Relaxed structures: I4/m Ba2CaWO6(110) on Fm-3m PbS(100)

1 cell of Ba2CaWO6(110) on 2 of PbS(100), with [1-1-1] along [001]; the film is strained by +0.3% and +0.3% in the plane and +0.1% along its normal. The learned potential PET-MAD placed the film on the substrate, for up to three pairs of terminations. DFT then relaxed up to 6 Å on each side of the interface, with the rest of the substrate held and the rest of the film rigid, and the same atoms of each slab alone.

The interface (10 Ba, 5 Ca, 30 O, 16 Pb, 16 S and 5 W atoms), relaxed in r2SCAN+rVV10:
82
Lattice="4.2033 4.2033 0 -4.2033 4.2033 0 0 0 56" pbc="T T F"
S 0.006 0.008 6.742
Pb -2.097 2.104 6.696
S 0.006 4.211 6.742
Pb -2.097 6.307 6.696
S -2.096 2.099 9.473
Pb -4.201 4.201 9.517
Pb 0.003 4.201 9.517
S -2.096 6.302 9.473
S 0 0 12.626
Pb -2.102 2.102 12.626
Pb 2.102 2.102 12.626
S 0 4.203 12.626
Pb 0 0 15.598
S -2.102 2.102 15.598
S 2.102 2.102 15.598
Pb 0 4.203 15.598
S 0 0 18.571
Pb -2.102 2.102 18.571
Pb 2.102 2.102 18.571
S 0 4.203 18.571
Pb 0 0 21.543
S -2.102 2.102 21.543
S 2.102 2.102 21.543
Pb 0 4.203 21.543
Pb 2.094 2.094 24.52
S -4.196 4.202 24.462
Pb 2.096 6.301 24.519
S -0.003 4.198 24.624
Pb -0.02 4.195 27.387
S -2.089 2.112 27.48
S -2.095 6.285 27.48
Pb -4.196 4.203 27.786
O -4.142 4.227 30.112
Ba 2.039 2.051 30.543
Ba 2.064 6.305 30.543
O -0.097 4.165 30.552
O 1.884 4.182 32.424
Ca 4.158 4.181 32.408
O -0.044 2.255 32.495
O -1.969 4.178 32.535
W -0.041 4.182 32.457
O -0.048 6.109 32.466
O 0.018 4.194 34.384
Ba 2.059 2.082 34.576
Ba 2.06 6.282 34.575
O 4.101 4.18 34.719
O -0.045 1.901 36.641
O -2.324 4.178 36.583
Ca -0.045 4.181 36.638
W 4.159 4.18 36.637
O -0.047 6.46 36.637
O 2.235 4.18 36.692
O 0.01 8.382 38.559
Ba 2.056 2.078 38.734
Ba 2.056 6.282 38.734
O -0.099 4.183 38.909
O -0.047 2.257 40.83
W -0.045 4.18 40.83
O 1.879 4.178 40.776
Ca 4.159 4.181 40.831
O -0.045 6.105 40.833
O -1.968 4.18 40.885
O 0.01 4.179 42.752
Ba 2.056 2.079 42.927
Ba 2.056 6.282 42.927
O 4.104 4.183 43.102
Ca -0.042 4.179 44.939
O -0.04 1.898 45.031
O -2.324 4.178 44.968
W 4.16 4.178 45.046
O -0.044 6.46 45.011
O 2.238 4.181 45.081
O 0.009 8.371 46.981
O -0.1 4.198 47.135
Ba 2.059 2.081 47.167
Ba 2.06 6.278 47.168
W -0.048 4.182 48.938
O -0.035 2.304 49.123
O 1.837 4.174 49.099
O -1.907 4.179 49.19
O -0.03 6.05 49.16
Ca 4.167 4.178 49.321

The strained slab of I4/m Ba2CaWO6(110) alone (10 Ba, 5 Ca, 30 O and 5 W atoms), relaxed in r2SCAN+rVV10:
50
Lattice="4.2033 4.2033 0 -4.2033 4.2033 0 0 0 33.6" pbc="T T F"
O -3.759 4.175 7.246
O -0.189 4.181 7.588
Ba -2.222 6.138 7.578
Ba 1.981 6.418 7.576
O 1.876 4.149 9.379
Ca 4.141 4.177 9.45
O -0.075 2.25 9.51
W -0.036 4.176 9.497
O -0.024 6.102 9.514
O -1.959 4.2 9.673
O 0.102 4.173 11.424
Ba 2.058 2.08 11.627
Ba 2.059 6.28 11.626
O 4.09 4.18 11.77
O -2.322 4.176 13.63
O -0.043 1.899 13.687
Ca -0.042 4.178 13.685
O 2.237 4.177 13.739
W 4.161 4.178 13.684
O -0.045 6.458 13.684
O 0.012 8.38 15.606
Ba 2.059 2.076 15.781
Ba 2.059 6.28 15.781
O -0.097 4.181 15.956
O 1.882 4.176 17.822
O -0.045 2.255 17.877
O -1.966 4.177 17.932
W -0.042 4.178 17.877
Ca 4.161 4.178 17.877
O -0.043 6.102 17.88
O 0.012 4.176 19.798
Ba 2.059 2.076 19.974
Ba 2.059 6.279 19.974
O 4.107 4.181 20.149
O -2.322 4.176 22.015
Ca -0.04 4.177 21.986
O -0.037 1.895 22.077
O 2.241 4.179 22.128
W 4.163 4.176 22.093
O -0.042 6.458 22.058
O 0.011 8.368 24.028
Ba 2.061 2.079 24.214
O -0.098 4.196 24.182
Ba 2.063 6.276 24.215
W -0.045 4.18 25.985
O 1.84 4.172 26.146
O -0.032 2.302 26.17
O -1.904 4.176 26.237
O -0.027 6.048 26.207
Ca 4.169 4.176 26.368

The interface (10 Ba, 5 Ca, 30 O, 16 Pb, 16 S and 5 W atoms), relaxed in r2SCAN+rVV10:
82
Lattice="4.2033 4.2033 0 -4.2033 4.2033 0 0 0 56" pbc="T T F"
Pb -2.097 2.104 6.841
Pb -2.097 6.307 6.841
S 0.006 0.008 6.887
S 0.006 4.211 6.887
S -2.096 2.099 9.618
S -2.096 6.302 9.618
Pb -4.201 4.201 9.662
Pb 0.003 4.201 9.662
S 0 0 12.771
Pb -2.102 2.102 12.771
Pb 2.102 2.102 12.771
S 0 4.203 12.771
Pb 0 0 15.743
S -2.102 2.102 15.743
S 2.102 2.102 15.743
Pb 0 4.203 15.743
S 0 0 18.716
Pb -2.102 2.102 18.716
Pb 2.102 2.102 18.716
S 0 4.203 18.716
Pb 0 0 21.688
S -2.102 2.102 21.688
S 2.102 2.102 21.688
Pb 0 4.203 21.688
Pb -2.094 2.112 24.652
Pb 2.105 2.113 24.704
S -4.194 4.21 24.812
S 0 4.218 24.813
S 2.108 6.295 27.391
S 2.105 2.119 27.591
Pb 4.187 4.19 27.753
Pb 0.03 4.286 27.759
Ca -2.038 2.142 30.098
O -0.148 6.238 30.117
O 2.259 4.029 30.163
O -2.128 4.448 30.224
O 0.274 2.22 30.258
W -2.033 6.341 30.29
O -1.957 6.372 32.135
Ba -4.141 4.247 32.206
Ba 0.063 4.245 32.205
O -2.114 2.127 32.392
O -0.12 2.032 34.257
W -2.043 2.145 34.316
O -1.926 4.068 34.309
O 2.047 4.428 34.34
Ca -2.041 6.351 34.37
O 0.241 6.466 34.393
O -1.983 2.153 36.243
Ba -4.139 4.256 36.419
Ba 0.064 4.255 36.419
O 2.112 2.157 36.593
Ca -2.037 2.155 38.515
O 2.165 4.079 38.517
O -2.04 4.434 38.514
W -2.037 6.358 38.514
O -0.113 6.356 38.46
O 0.242 2.154 38.569
O -1.983 6.356 40.436
Ba -4.14 4.255 40.611
Ba 0.064 4.256 40.611
O -2.092 2.157 40.786
W -2.037 2.154 42.707
O -0.113 2.152 42.653
O -2.038 4.079 42.71
O 2.163 4.434 42.707
Ca -2.037 6.358 42.707
O 0.242 6.357 42.762
O -1.966 2.152 44.621
Ba -4.136 4.259 44.771
Ba 0.067 4.256 44.772
O 2.034 2.16 44.971
O -0.118 6.331 46.733
Ca -2.012 2.155 46.939
O 2.194 4.081 46.891
O -2.065 4.432 46.88
W -2.044 6.359 46.899
O 0.249 2.181 47.012
Ba -4.046 4.111 48.822
Ba 0.157 4.407 48.822
O -1.897 6.352 48.807
O 1.691 6.356 49.158

The strained slab of I4/m Ba2CaWO6(110) alone (10 Ba, 5 Ca, 30 O and 5 W atoms), relaxed in r2SCAN+rVV10:
50
Lattice="4.2033 4.2033 0 -4.2033 4.2033 0 0 0 33.6" pbc="T T F"
Ca -2.04 2.147 7.227
O -0.172 6.33 7.335
O 2.168 4.019 7.394
O -2.064 4.475 7.443
O 0.29 2.156 7.484
W -2.022 6.355 7.622
Ba 0.066 4.241 9.387
Ba -4.13 4.255 9.389
O -1.948 6.38 9.419
O -2.11 2.137 9.571
O -0.121 2.023 11.461
W -2.043 2.151 11.511
O -1.912 4.072 11.515
O 2.03 4.437 11.544
Ca -2.041 6.356 11.617
O 0.245 6.487 11.599
O -1.982 2.159 13.451
Ba -4.139 4.262 13.627
Ba 0.065 4.262 13.627
O 2.112 2.163 13.802
Ca -2.036 2.161 15.723
O 2.166 4.085 15.726
O -2.039 4.441 15.723
W -2.036 6.364 15.723
O -0.113 6.362 15.668
O 0.243 2.16 15.777
O -1.982 6.362 17.644
Ba -4.139 4.262 17.82
Ba 0.065 4.262 17.819
O -2.091 2.163 17.994
W -2.036 2.16 19.915
O -0.112 2.159 19.861
O -2.037 4.085 19.918
O 2.164 4.441 19.915
Ca -2.036 6.364 19.916
O 0.243 6.363 19.97
O -1.965 2.159 21.829
Ba -4.135 4.265 21.979
Ba 0.067 4.263 21.98
O 2.035 2.167 22.18
O -0.117 6.338 23.942
Ca -2.011 2.162 24.148
W 2.161 2.162 24.107
O 2.195 4.087 24.099
O -2.064 4.438 24.089
O 0.25 2.187 24.22
Ba -4.045 4.117 26.03
Ba 0.158 4.413 26.031
O -1.897 6.358 26.016
O 1.692 6.363 26.367
